Relaxed structures from a DFT study of Ni substituting for Si at the Σ3 (111)[1-10] symmetric tilt grain boundary in fluorite NiSi2

They can include metastable forms and reference structures, such as a clean host or a free molecule. Learned potentials proposed many of the starting structures, and made any amorphous part.

A periodic cell (Ni71Si139), relaxed in r2SCAN with the first 14 atoms held:
210
Lattice="9.5214 -3.2983 0 7.6171 6.5966 0 0 0 32.7343" pbc="T T T"
Si 1.904 0 1.201
Si 5.713 0 1.201
Si 9.521 0 1.201
Si 3.809 3.298 1.201
Si 7.617 3.298 1.201
Si 11.426 3.298 1.201
Si 15.234 3.298 1.201
Si 1.904 0 31.534
Si 5.713 0 31.534
Si 9.521 0 31.534
Si 3.809 3.298 31.534
Si 7.617 3.298 31.534
Si 11.426 3.298 31.534
Si 15.234 3.298 31.534
Ni 3.808 -1.099 2.091
Ni 7.616 -1.097 2.091
Ni 11.425 -1.098 2.094
Ni 5.712 2.201 2.087
Ni 9.52 2.199 2.087
Ni 13.331 2.2 2.09
Ni 7.618 5.498 2.086
Si 9.52 -2.198 2.669
Si 3.81 1.1 2.669
Si 7.616 1.102 2.671
Si 11.425 1.102 2.668
Si 5.714 4.399 2.67
Si 9.52 4.398 2.67
Si 13.329 4.399 2.673
Si 3.808 -1.108 4.325
Si 7.614 -1.102 4.325
Si 11.425 -1.105 4.327
Si 5.711 2.195 4.321
Si 9.52 2.191 4.321
Si 13.333 2.195 4.324
Si 7.62 5.493 4.32
Ni 9.518 -2.204 5.129
Ni 3.811 1.091 5.127
Ni 7.612 1.099 5.13
Ni 11.427 1.098 5.127
Ni 5.72 4.395 5.128
Ni 9.52 4.387 5.129
Ni 13.33 4.392 5.137
Si 1.904 -0.009 5.848
Si 9.518 -0.002 5.848
Si 3.813 3.295 5.845
Si 5.714 -0.006 5.862
Si 7.617 3.294 5.868
Si 11.425 3.294 5.862
Si 15.233 3.292 5.863
Si 9.513 -2.206 7.437
Si 3.812 1.086 7.436
Si 7.612 1.097 7.44
Si 11.428 1.098 7.436
Si 5.719 4.392 7.438
Si 9.519 4.385 7.439
Si 13.329 4.39 7.446
Ni 1.901 -0.013 8.191
Ni 5.716 -0.01 8.221
Ni 9.518 -0.001 8.192
Ni 3.817 3.291 8.188
Ni 7.618 3.292 8.238
Ni 11.425 3.294 8.222
Ni 15.231 3.288 8.223
Si 11.427 -1.106 8.943
Si 3.804 -1.102 8.989
Si 7.625 -1.105 8.99
Si 5.705 2.189 8.994
Si 9.527 2.186 8.998
Si 13.328 2.184 8.989
Si 7.62 5.499 8.998
Si 1.9 -0.009 10.547
Si 9.52 -0.003 10.548
Si 3.811 3.29 10.545
Si 5.707 -0.002 10.582
Si 7.616 3.292 10.587
Si 11.421 3.284 10.582
Si 15.239 3.292 10.582
Ni 11.426 -1.106 11.194
Ni 3.8 -1.087 11.298
Ni 7.636 -1.11 11.299
Ni 5.699 2.189 11.311
Ni 9.529 2.182 11.317
Ni 13.314 2.175 11.297
Ni 7.62 5.505 11.316
Si 3.729 1.139 12.146
Si 7.616 1.088 12.079
Si 5.708 4.392 12.079
Si 9.524 4.394 12.081
Si 13.329 4.39 12.066
Si 9.603 -2.156 12.153
Si 11.425 0.999 12.15
Si 3.807 -1.13 13.73
Si 7.592 -1.106 13.729
Si 5.752 2.16 13.746
Si 13.337 2.201 13.727
Ni 11.418 -1.11 13.774
Si 9.515 2.241 13.753
Si 7.564 5.46 13.751
Ni 7.666 1.083 14.309
Ni 5.673 4.34 14.309
Ni 9.492 4.438 14.311
Ni 13.323 4.386 14.29
Ni 9.392 -2.279 14.363
Ni 3.922 1.017 14.357
Ni 11.421 1.228 14.361
Si 9.618 -0.067 15.072
Si 13.223 -0.074 15.072
Si 1.898 0.11 15.072
Si 5.772 -0.044 15.168
Si 15.165 3.246 15.17
Si 7.609 3.288 15.166
Si 11.415 3.361 15.169
Si 1.901 -0.016 17.484
Si 5.718 -0.019 17.547
Si 9.518 -0.014 17.483
Si 3.807 3.284 17.483
Si 7.615 3.284 17.544
Si 11.424 3.292 17.547
Si 15.224 3.279 17.548
Ni 9.52 -2.214 18.388
Ni 3.805 1.083 18.387
Ni 7.624 1.082 18.406
Ni 11.424 1.081 18.387
Ni 5.705 4.375 18.405
Ni 9.517 4.389 18.405
Ni 13.328 4.381 18.424
Si 3.801 -1.11 18.989
Si 7.622 -1.115 18.989
Si 11.423 -1.117 18.965
Si 5.708 2.177 18.98
Si 9.524 2.181 18.98
Si 13.325 2.174 18.988
Si 7.613 5.484 18.98
Si 9.525 -2.208 20.628
Si 3.809 1.091 20.628
Si 7.622 1.088 20.64
Si 11.427 1.088 20.627
Si 5.711 4.386 20.64
Si 9.523 4.391 20.64
Si 13.332 4.388 20.653
Ni 3.809 -1.105 21.443
Ni 7.622 -1.11 21.443
Ni 11.427 -1.109 21.431
Ni 5.714 2.186 21.437
Ni 9.526 2.19 21.437
Ni 13.329 2.186 21.442
Ni 7.616 5.489 21.436
Si 1.904 -0.008 22.166
Si 5.716 -0.01 22.169
Si 9.526 -0.008 22.166
Si 3.81 3.286 22.166
Si 7.619 3.288 22.163
Si 11.427 3.29 22.169
Si 15.235 3.288 22.168
Si 11.427 -1.107 23.746
Si 7.618 5.491 23.75
Si 3.809 -1.106 23.754
Si 7.619 -1.107 23.754
Si 5.713 2.191 23.75
Si 9.523 2.192 23.75
Si 13.33 2.19 23.753
Ni 1.903 -0.006 24.521
Ni 5.713 -0.007 24.522
Ni 9.523 -0.007 24.521
Ni 3.807 3.289 24.521
Ni 7.617 3.291 24.517
Ni 11.425 3.292 24.522
Ni 15.233 3.29 24.522
Si 9.519 -2.206 25.294
Si 3.807 1.091 25.294
Si 7.616 1.092 25.293
Si 11.425 1.092 25.294
Si 5.711 4.389 25.293
Si 9.519 4.391 25.293
Si 13.328 4.39 25.295
Si 1.901 -0.005 26.878
Si 5.71 -0.005 26.879
Si 9.52 -0.005 26.878
Si 3.806 3.292 26.878
Si 7.614 3.293 26.876
Si 11.423 3.293 26.879
Si 15.231 3.292 26.879
Ni 9.518 -2.204 27.603
Ni 3.806 1.094 27.603
Ni 7.615 1.094 27.601
Ni 11.424 1.094 27.603
Ni 5.711 4.392 27.601
Ni 9.518 4.393 27.601
Ni 13.328 4.392 27.603
Si 3.805 -1.106 28.411
Si 7.614 -1.105 28.411
Si 11.422 -1.105 28.41
Si 5.71 2.193 28.41
Si 9.519 2.194 28.41
Si 13.328 2.193 28.411
Si 7.614 5.492 28.411
Si 9.521 -2.197 30.065
Si 3.809 1.101 30.065
Si 7.618 1.102 30.064
Si 11.426 1.102 30.065
Si 5.713 4.4 30.064
Si 9.522 4.4 30.064
Si 13.33 4.4 30.065
Ni 3.808 -1.098 30.644
Ni 7.617 -1.097 30.644
Ni 11.426 -1.098 30.644
Ni 5.713 2.201 30.644
Ni 9.522 2.201 30.644
Ni 13.33 2.2 30.644
Ni 7.617 5.499 30.644

A periodic cell (Ni71Si139), relaxed in r2SCAN with the first 14 atoms held:
210
Lattice="9.5214 -3.2983 0 7.6171 6.5966 0 0 0 32.7343" pbc="T T T"
Si 1.904 0 1.201
Si 5.713 0 1.201
Si 9.521 0 1.201
Si 3.809 3.298 1.201
Si 7.617 3.298 1.201
Si 11.426 3.298 1.201
Si 15.234 3.298 1.201
Si 1.904 0 31.534
Si 5.713 0 31.534
Si 9.521 0 31.534
Si 3.809 3.298 31.534
Si 7.617 3.298 31.534
Si 11.426 3.298 31.534
Si 15.234 3.298 31.534
Ni 3.808 -1.098 2.089
Ni 7.616 -1.098 2.089
Ni 11.425 -1.098 2.089
Ni 5.712 2.2 2.088
Ni 9.521 2.2 2.088
Ni 13.33 2.2 2.089
Ni 7.617 5.498 2.089
Si 9.52 -2.197 2.667
Si 3.808 1.101 2.667
Si 7.616 1.101 2.668
Si 11.425 1.101 2.669
Si 5.712 4.399 2.669
Si 9.521 4.399 2.668
Si 13.329 4.399 2.67
Si 3.808 -1.105 4.322
Si 7.616 -1.103 4.322
Si 11.426 -1.104 4.322
Si 5.713 2.195 4.321
Si 9.52 2.194 4.322
Si 13.329 2.194 4.322
Si 7.616 5.494 4.322
Ni 9.521 -2.201 5.129
Ni 3.81 1.094 5.128
Ni 7.617 1.096 5.132
Ni 11.425 1.096 5.129
Ni 5.713 4.393 5.129
Ni 9.521 4.393 5.128
Ni 13.331 4.393 5.129
Si 1.904 -0.004 5.849
Si 5.713 -0.005 5.855
Si 9.521 -0.003 5.855
Si 3.808 3.294 5.852
Si 7.617 3.295 5.856
Si 11.426 3.294 5.853
Si 15.235 3.293 5.853
Si 9.521 -2.204 7.436
Si 3.809 1.091 7.435
Si 7.616 1.093 7.439
Si 11.424 1.094 7.436
Si 5.712 4.389 7.436
Si 9.519 4.391 7.435
Si 13.331 4.391 7.436
Ni 1.904 -0.007 8.199
Ni 5.714 -0.008 8.213
Ni 9.521 -0.006 8.213
Ni 3.804 3.291 8.207
Ni 7.617 3.292 8.214
Ni 11.428 3.295 8.207
Ni 15.236 3.288 8.208
Si 3.805 -1.104 8.98
Si 7.617 -1.11 8.979
Si 11.425 -1.111 8.98
Si 5.711 2.194 8.978
Si 9.525 2.194 8.98
Si 13.33 2.191 8.977
Si 7.622 5.492 8.982
Si 1.904 -0.007 10.556
Si 5.708 -0.008 10.565
Si 9.524 -0.009 10.564
Si 3.803 3.289 10.56
Si 7.617 3.295 10.565
Si 11.425 3.297 10.561
Si 15.239 3.289 10.561
Ni 3.801 -1.101 11.289
Ni 7.619 -1.114 11.29
Ni 11.422 -1.115 11.288
Ni 5.704 2.194 11.289
Ni 9.527 2.199 11.291
Ni 13.329 2.192 11.287
Ni 7.625 5.493 11.29
Si 9.528 -2.212 12.102
Si 3.798 1.09 12.099
Si 7.617 1.093 12.058
Si 11.427 1.078 12.076
Si 5.724 4.399 12.076
Si 9.524 4.401 12.103
Si 13.316 4.396 12.076
Si 7.6 -1.111 13.734
Si 5.716 2.197 13.732
Si 9.524 2.175 13.734
Si 13.326 2.187 13.727
Si 3.773 -1.097 13.796
Si 11.424 -1.146 13.794
Si 7.642 5.505 13.795
Ni 9.477 -2.183 14.342
Ni 3.847 1.109 14.338
Ni 7.613 1.088 14.279
Ni 11.427 1.081 14.299
Ni 9.515 4.337 14.343
Ni 5.712 4.392 14.3
Ni 13.319 4.386 14.299
Ni 1.902 -0.011 15.192
Si 5.739 -0.013 15.171
Si 9.505 0.018 15.17
Si 13.341 0.015 15.169
Si 7.595 3.262 15.172
Si 11.44 3.261 15.17
Si 15.201 3.285 15.169
Si 1.904 -0.015 17.439
Si 5.726 -0.022 17.554
Si 9.518 0.002 17.553
Si 3.812 3.302 17.552
Si 7.601 3.274 17.555
Si 11.438 3.27 17.551
Si 15.215 3.278 17.551
Ni 9.529 -2.22 18.375
Ni 3.799 1.079 18.377
Ni 7.616 1.083 18.435
Ni 11.426 1.079 18.431
Ni 5.713 4.385 18.432
Ni 9.52 4.39 18.376
Ni 13.325 4.382 18.431
Si 3.797 -1.111 18.989
Si 7.622 -1.122 18.991
Si 11.425 -1.127 18.99
Si 5.704 2.18 18.993
Si 9.522 2.189 18.993
Si 13.328 2.182 19.009
Si 7.625 5.486 18.99
Si 9.529 -2.214 20.625
Si 3.803 1.087 20.626
Si 9.524 4.396 20.626
Si 7.619 1.09 20.662
Si 11.428 1.088 20.66
Si 5.716 4.389 20.661
Si 13.331 4.388 20.66
Ni 3.804 -1.104 21.442
Ni 7.628 -1.115 21.441
Ni 11.425 -1.117 21.442
Ni 5.706 2.185 21.441
Ni 9.524 2.199 21.441
Ni 7.626 5.489 21.442
Ni 13.331 2.189 21.458
Si 1.906 -0.01 22.183
Si 5.716 -0.013 22.17
Si 9.526 -0.007 22.17
Si 3.806 3.285 22.177
Si 7.615 3.29 22.171
Si 11.426 3.294 22.177
Si 15.241 3.287 22.177
Si 3.807 -1.104 23.756
Si 7.622 -1.109 23.756
Si 11.426 -1.111 23.756
Si 5.711 2.19 23.756
Si 9.523 2.196 23.756
Si 13.331 2.191 23.766
Si 7.622 5.491 23.756
Ni 1.904 -0.008 24.536
Ni 5.715 -0.01 24.522
Ni 9.522 -0.005 24.521
Ni 3.806 3.289 24.528
Ni 7.614 3.29 24.521
Ni 11.425 3.294 24.528
Ni 15.236 3.289 24.528
Si 9.52 -2.204 25.299
Si 3.809 1.09 25.3
Si 7.616 1.092 25.296
Si 11.424 1.093 25.298
Si 5.711 4.389 25.299
Si 9.518 4.389 25.3
Si 13.33 4.39 25.299
Si 1.903 -0.005 26.886
Si 5.711 -0.007 26.881
Si 9.519 -0.004 26.88
Si 3.806 3.292 26.884
Si 7.614 3.292 26.88
Si 11.423 3.293 26.883
Si 15.232 3.293 26.883
Ni 9.519 -2.202 27.607
Ni 3.809 1.093 27.608
Ni 7.615 1.094 27.604
Ni 11.424 1.094 27.606
Ni 5.711 4.392 27.606
Ni 9.518 4.392 27.607
Ni 13.328 4.392 27.607
Si 3.805 -1.106 28.413
Si 7.614 -1.105 28.413
Si 11.424 -1.105 28.412
Si 5.711 2.193 28.414
Si 9.519 2.193 28.414
Si 13.328 2.193 28.413
Si 7.614 5.493 28.413
Si 9.522 -2.196 30.066
Si 3.809 1.102 30.068
Si 7.617 1.102 30.067
Si 11.425 1.102 30.067
Si 5.713 4.399 30.067
Si 9.521 4.4 30.067
Si 13.33 4.4 30.067
Ni 3.809 -1.098 30.646
Ni 7.617 -1.098 30.646
Ni 11.426 -1.097 30.645
Ni 5.713 2.2 30.647
Ni 9.521 2.201 30.646
Ni 13.33 2.2 30.646
Ni 7.617 5.5 30.645

A slab (Ni71Si139), relaxed in r2SCAN with the first 14 atoms held:
210
Lattice="9.5214 -3.2983 0 7.6171 6.5966 0 0 0 43.03" pbc="T T F"
Si 1.901 0.006 20.323
Si 5.709 0.006 20.323
Si 9.518 0.006 20.323
Si 13.326 0.006 20.323
Si 7.613 3.304 20.323
Si 11.422 3.304 20.323
Si 15.231 3.304 20.323
Si 1.901 0.006 22.709
Si 5.709 0.006 22.709
Si 9.518 0.006 22.709
Si 13.326 0.006 22.709
Si 7.613 3.304 22.709
Si 11.422 3.304 22.709
Si 15.231 3.304 22.709
Si 1.919 0.014 6.49
Si 5.728 0.014 6.49
Si 9.536 0.014 6.49
Si 13.345 0.014 6.49
Si 7.632 3.313 6.49
Si 11.441 3.313 6.49
Si 15.249 3.313 6.49
Ni 9.535 -2.183 7.197
Ni 3.822 1.115 7.197
Ni 7.631 1.115 7.197
Ni 11.439 1.115 7.197
Ni 5.726 4.413 7.197
Ni 9.535 4.413 7.197
Ni 13.344 4.413 7.196
Si 3.823 -1.083 7.888
Si 7.631 -1.083 7.888
Si 11.44 -1.083 7.888
Si 5.727 2.215 7.888
Si 9.535 2.215 7.888
Si 13.344 2.215 7.888
Si 7.631 5.513 7.888
Si 9.533 -2.187 9.477
Si 3.82 1.111 9.477
Si 7.629 1.111 9.477
Si 11.437 1.111 9.477
Si 5.724 4.409 9.477
Si 9.533 4.409 9.477
Si 13.341 4.409 9.477
Ni 3.82 -1.088 10.259
Ni 7.628 -1.088 10.259
Ni 11.437 -1.088 10.259
Ni 5.724 2.21 10.259
Ni 9.533 2.21 10.259
Ni 13.341 2.21 10.259
Ni 7.628 5.509 10.259
Si 1.915 0.011 11.03
Si 5.723 0.011 11.03
Si 9.532 0.011 11.03
Si 13.34 0.011 11.03
Si 7.627 3.31 11.03
Si 11.436 3.31 11.03
Si 15.244 3.309 11.03
Si 3.813 -1.09 12.582
Si 7.622 -1.09 12.582
Si 11.43 -1.09 12.582
Si 5.718 2.208 12.582
Si 9.526 2.208 12.582
Si 13.335 2.208 12.582
Si 7.622 5.506 12.582
Ni 1.909 0.01 13.361
Ni 5.718 0.01 13.361
Ni 9.526 0.01 13.361
Ni 13.335 0.01 13.361
Ni 7.622 3.308 13.361
Ni 11.43 3.308 13.361
Ni 15.239 3.308 13.361
Si 9.525 -2.189 14.131
Si 3.812 1.11 14.131
Si 7.621 1.109 14.131
Si 11.43 1.11 14.131
Si 5.717 4.408 14.131
Si 9.525 4.408 14.131
Si 13.334 4.408 14.131
Si 1.903 0.007 15.705
Si 5.711 0.007 15.706
Si 9.52 0.007 15.705
Si 13.328 0.007 15.705
Si 7.616 3.305 15.706
Si 11.424 3.305 15.706
Si 15.233 3.305 15.706
Ni 9.519 -2.192 16.434
Ni 3.806 1.107 16.434
Ni 7.615 1.107 16.434
Ni 11.423 1.106 16.434
Ni 5.71 4.405 16.434
Ni 9.519 4.405 16.434
Ni 13.328 4.405 16.434
Si 3.807 -1.091 17.224
Si 7.615 -1.091 17.224
Si 11.424 -1.091 17.224
Si 5.711 2.207 17.224
Si 9.519 2.207 17.224
Si 13.328 2.207 17.224
Si 7.615 5.505 17.224
Si 9.518 -2.196 18.884
Si 3.805 1.102 18.884
Si 7.614 1.102 18.884
Si 11.422 1.102 18.884
Si 5.709 4.401 18.884
Si 9.518 4.401 18.884
Si 13.327 4.401 18.884
Ni 3.806 -1.096 19.449
Ni 7.614 -1.096 19.449
Ni 5.71 2.202 19.449
Ni 9.518 2.203 19.449
Ni 13.327 2.203 19.449
Ni 7.614 5.501 19.449
Ni 11.423 -1.096 19.45
Ni 3.807 -1.095 23.588
Ni 7.615 -1.095 23.588
Ni 11.424 -1.094 23.591
Ni 5.709 2.205 23.581
Ni 9.519 2.202 23.582
Ni 13.328 2.204 23.588
Ni 7.617 5.503 23.582
Si 9.519 -2.195 24.149
Si 3.807 1.104 24.149
Si 7.613 1.105 24.144
Si 11.423 1.105 24.149
Si 5.713 4.403 24.145
Si 9.52 4.4 24.145
Si 13.328 4.402 24.153
Si 3.807 -1.089 25.814
Si 7.613 -1.084 25.814
Si 11.424 -1.085 25.816
Si 5.705 2.217 25.807
Si 9.519 2.205 25.808
Si 13.331 2.215 25.815
Si 7.623 5.514 25.808
Ni 9.517 -2.185 26.605
Ni 3.808 1.111 26.605
Ni 7.604 1.119 26.592
Ni 11.426 1.115 26.606
Ni 5.723 4.418 26.593
Ni 9.521 4.398 26.593
Ni 13.328 4.411 26.611
Si 1.903 0.003 27.31
Si 5.712 0.012 27.335
Si 9.511 0.02 27.31
Si 13.339 0.018 27.31
Si 7.617 3.312 27.332
Si 11.426 3.312 27.336
Si 15.232 3.312 27.335
Si 9.517 -2.183 28.907
Si 3.812 1.11 28.907
Si 7.602 1.121 28.899
Si 11.43 1.12 28.908
Si 5.728 4.424 28.899
Si 9.525 4.396 28.9
Si 13.331 4.413 28.917
Ni 1.905 -0.012 29.638
Ni 9.5 0.031 29.637
Ni 13.356 0.027 29.638
Ni 5.714 0.012 29.684
Ni 7.619 3.313 29.685
Ni 11.431 3.315 29.685
Ni 15.233 3.316 29.684
Si 11.427 -1.084 30.349
Si 3.807 -1.084 30.473
Si 7.621 -1.081 30.473
Si 5.711 2.21 30.469
Si 9.528 2.211 30.469
Si 13.334 2.21 30.473
Si 7.619 5.516 30.468
Si 1.907 0.008 31.987
Si 5.708 0.017 32.035
Si 9.52 0.018 31.987
Si 13.34 0.016 31.987
Si 7.62 3.312 32.026
Si 11.43 3.301 32.037
Si 15.246 3.318 32.036
Ni 11.429 -1.085 32.548
Ni 3.812 -1.071 32.787
Ni 7.635 -1.092 32.787
Ni 5.709 2.205 32.784
Ni 9.534 2.209 32.783
Ni 13.322 2.202 32.787
Ni 7.619 5.521 32.782
Si 7.633 1.104 33.569
Si 5.703 4.402 33.567
Si 9.523 4.425 33.566
Si 13.333 4.409 33.575
Si 9.642 -2.123 33.654
Si 11.424 0.977 33.653
Si 3.695 1.181 33.655
Ni 11.428 -1.089 34.999
Si 3.834 -1.093 35.156
Si 7.604 -1.098 35.156
Si 5.761 2.173 35.153
Si 13.33 2.233 35.155
Si 9.536 2.272 35.151
Si 7.563 5.492 35.151
Ni 7.695 1.099 35.831
Ni 5.666 4.353 35.829
Ni 9.5 4.484 35.828
Ni 9.408 -2.256 35.92
Ni 3.93 1.047 35.919
Ni 11.425 1.248 35.917
Ni 13.334 4.41 35.854
Si 13.2 -0.066 36.35
Si 1.905 0.164 36.35
Si 9.658 -0.064 36.351
Si 5.785 0.004 36.595
Si 7.62 3.311 36.555
Si 15.197 3.253 36.594
Si 11.399 3.374 36.592

A slab (Ni71Si139), relaxed in r2SCAN with the first 14 atoms held:
210
Lattice="9.5214 -3.2983 0 7.6171 6.5966 0 0 0 43.03" pbc="T T F"
Si 1.901 0.006 20.323
Si 5.709 0.006 20.323
Si 9.518 0.006 20.323
Si 13.326 0.006 20.323
Si 7.613 3.304 20.323
Si 11.422 3.304 20.323
Si 15.231 3.304 20.323
Si 1.901 0.006 22.709
Si 5.709 0.006 22.709
Si 9.518 0.006 22.709
Si 13.326 0.006 22.709
Si 7.613 3.304 22.709
Si 11.422 3.304 22.709
Si 15.231 3.304 22.709
Si 1.92 0.017 6.489
Si 5.729 0.017 6.49
Si 9.537 0.017 6.489
Si 13.346 0.017 6.49
Si 7.633 3.315 6.49
Si 11.442 3.315 6.489
Si 15.25 3.315 6.49
Ni 9.536 -2.181 7.196
Ni 3.823 1.117 7.196
Ni 7.632 1.117 7.196
Ni 11.44 1.117 7.196
Ni 5.728 4.416 7.197
Ni 9.536 4.416 7.196
Ni 13.345 4.416 7.196
Si 3.824 -1.081 7.888
Si 7.632 -1.081 7.888
Si 11.441 -1.081 7.888
Si 5.728 2.217 7.888
Si 9.536 2.217 7.888
Si 13.345 2.217 7.888
Si 7.632 5.516 7.888
Si 9.534 -2.185 9.477
Si 3.821 1.113 9.477
Si 7.63 1.113 9.477
Si 11.438 1.113 9.477
Si 5.725 4.412 9.477
Si 9.534 4.412 9.477
Si 13.342 4.412 9.477
Ni 3.821 -1.086 10.259
Ni 7.629 -1.086 10.259
Ni 11.438 -1.086 10.259
Ni 5.725 2.213 10.259
Ni 9.534 2.213 10.259
Ni 13.342 2.213 10.259
Ni 7.629 5.511 10.259
Si 1.915 0.013 11.03
Si 5.724 0.013 11.03
Si 9.533 0.013 11.03
Si 13.341 0.013 11.03
Si 7.628 3.312 11.03
Si 11.437 3.312 11.03
Si 15.245 3.312 11.03
Si 3.814 -1.088 12.582
Si 7.623 -1.088 12.582
Si 11.431 -1.089 12.582
Si 5.718 2.21 12.582
Si 9.527 2.21 12.582
Si 13.336 2.21 12.582
Si 7.623 5.508 12.582
Ni 1.91 0.012 13.361
Ni 5.718 0.012 13.361
Ni 9.527 0.012 13.361
Ni 13.335 0.012 13.361
Ni 7.623 3.31 13.361
Ni 11.431 3.31 13.361
Ni 15.24 3.31 13.361
Si 9.526 -2.187 14.131
Si 3.813 1.111 14.131
Si 7.622 1.111 14.132
Si 11.43 1.111 14.131
Si 5.718 4.409 14.131
Si 9.526 4.41 14.131
Si 13.335 4.409 14.131
Si 1.903 0.008 15.706
Si 5.712 0.008 15.706
Si 9.52 0.009 15.706
Si 13.329 0.008 15.706
Si 7.616 3.307 15.706
Si 11.425 3.307 15.706
Si 15.233 3.307 15.706
Ni 9.52 -2.19 16.434
Ni 3.807 1.108 16.434
Ni 7.615 1.108 16.435
Ni 11.424 1.108 16.434
Ni 5.711 4.406 16.434
Ni 9.52 4.406 16.435
Ni 13.328 4.406 16.434
Si 3.807 -1.09 17.224
Si 7.616 -1.09 17.224
Si 11.424 -1.09 17.224
Si 5.711 2.208 17.224
Si 9.52 2.208 17.224
Si 13.328 2.208 17.224
Si 7.616 5.506 17.224
Si 9.518 -2.195 18.884
Si 3.805 1.103 18.884
Si 7.614 1.103 18.884
Si 11.422 1.103 18.884
Si 5.71 4.401 18.884
Si 9.518 4.401 18.884
Si 13.327 4.401 18.884
Ni 3.806 -1.096 19.449
Ni 7.614 -1.096 19.45
Ni 11.423 -1.096 19.449
Ni 5.71 2.203 19.449
Ni 9.518 2.203 19.45
Ni 13.327 2.203 19.449
Ni 7.614 5.501 19.449
Ni 3.809 -1.095 23.584
Ni 7.616 -1.096 23.588
Ni 11.423 -1.098 23.584
Ni 5.708 2.205 23.584
Ni 9.519 2.203 23.588
Ni 13.328 2.204 23.588
Ni 7.614 5.5 23.588
Si 7.612 1.104 24.145
Si 11.424 1.1 24.145
Si 9.521 4.403 24.145
Si 9.519 -2.196 24.151
Si 3.806 1.103 24.151
Si 5.71 4.402 24.152
Si 13.328 4.402 24.152
Si 3.813 -1.084 25.81
Si 7.617 -1.087 25.815
Si 11.423 -1.095 25.811
Si 5.705 2.214 25.81
Si 9.519 2.211 25.813
Si 13.327 2.212 25.815
Si 7.614 5.507 25.814
Ni 9.521 -2.193 26.609
Ni 3.807 1.111 26.606
Ni 7.605 1.115 26.595
Ni 11.425 1.099 26.595
Ni 5.706 4.41 26.609
Ni 9.528 4.416 26.595
Ni 13.331 4.412 26.609
Si 1.907 0.014 27.337
Si 5.708 0.013 27.337
Si 9.512 0.012 27.312
Si 13.329 0.007 27.338
Si 7.621 3.316 27.312
Si 11.428 3.301 27.312
Si 15.233 3.309 27.332
Si 9.522 -2.184 28.916
Si 3.809 1.112 28.915
Si 7.594 1.124 28.9
Si 11.428 1.086 28.9
Si 5.714 4.409 28.915
Si 9.543 4.425 28.9
Si 13.329 4.41 28.916
Ni 9.492 0.019 29.638
Ni 7.638 3.333 29.638
Ni 11.435 3.281 29.638
Ni 1.917 0.024 29.686
Ni 5.698 0.017 29.685
Ni 3.814 3.295 29.686
Ni 15.235 3.31 29.671
Si 3.806 -1.11 30.447
Si 11.409 -1.075 30.447
Si 5.734 2.218 30.447
Si 9.521 2.21 30.427
Si 7.584 -1.079 30.458
Si 13.338 2.176 30.458
Si 7.643 5.532 30.458
Si 9.45 0.026 31.971
Si 11.452 3.238 31.97
Si 15.236 3.308 32.001
Si 7.669 3.365 31.971
Si 2.031 0.09 32.099
Si 5.585 0.079 32.098
Si 3.818 3.16 32.099
Ni 3.805 -1.257 32.716
Ni 7.557 -1.092 32.749
Ni 11.285 -0.999 32.717
Ni 9.523 2.211 32.73
Ni 13.363 2.153 32.749
Ni 5.865 2.286 32.716
Ni 7.649 5.561 32.749
Si 9.494 -2.162 33.526
Ni 3.809 1.108 33.478
Si 7.631 1.1 33.524
Si 11.424 1.123 33.525
Si 5.754 4.416 33.525
Si 9.51 4.4 33.524
Si 13.32 4.365 33.525
Si 11.52 -1.137 35.032
Si 3.811 -0.979 35.032
Si 5.626 2.16 35.032
Si 7.621 -1.087 35.105
Si 9.524 2.214 35.092
Si 13.334 2.213 35.104
Si 7.618 5.512 35.104
Ni 9.535 -2.191 35.802
Ni 7.618 1.107 35.798
Ni 11.433 1.114 35.798
Ni 5.706 4.404 35.801
Ni 9.52 4.416 35.798
Ni 13.332 4.422 35.801
Ni 3.811 1.113 36.036
Si 1.909 0.009 36.51
Si 5.717 0.015 36.51
Si 9.546 0 36.463
Si 13.327 0.013 36.511
Si 7.598 3.296 36.464
Si 11.426 3.336 36.463
Si 15.236 3.31 36.498
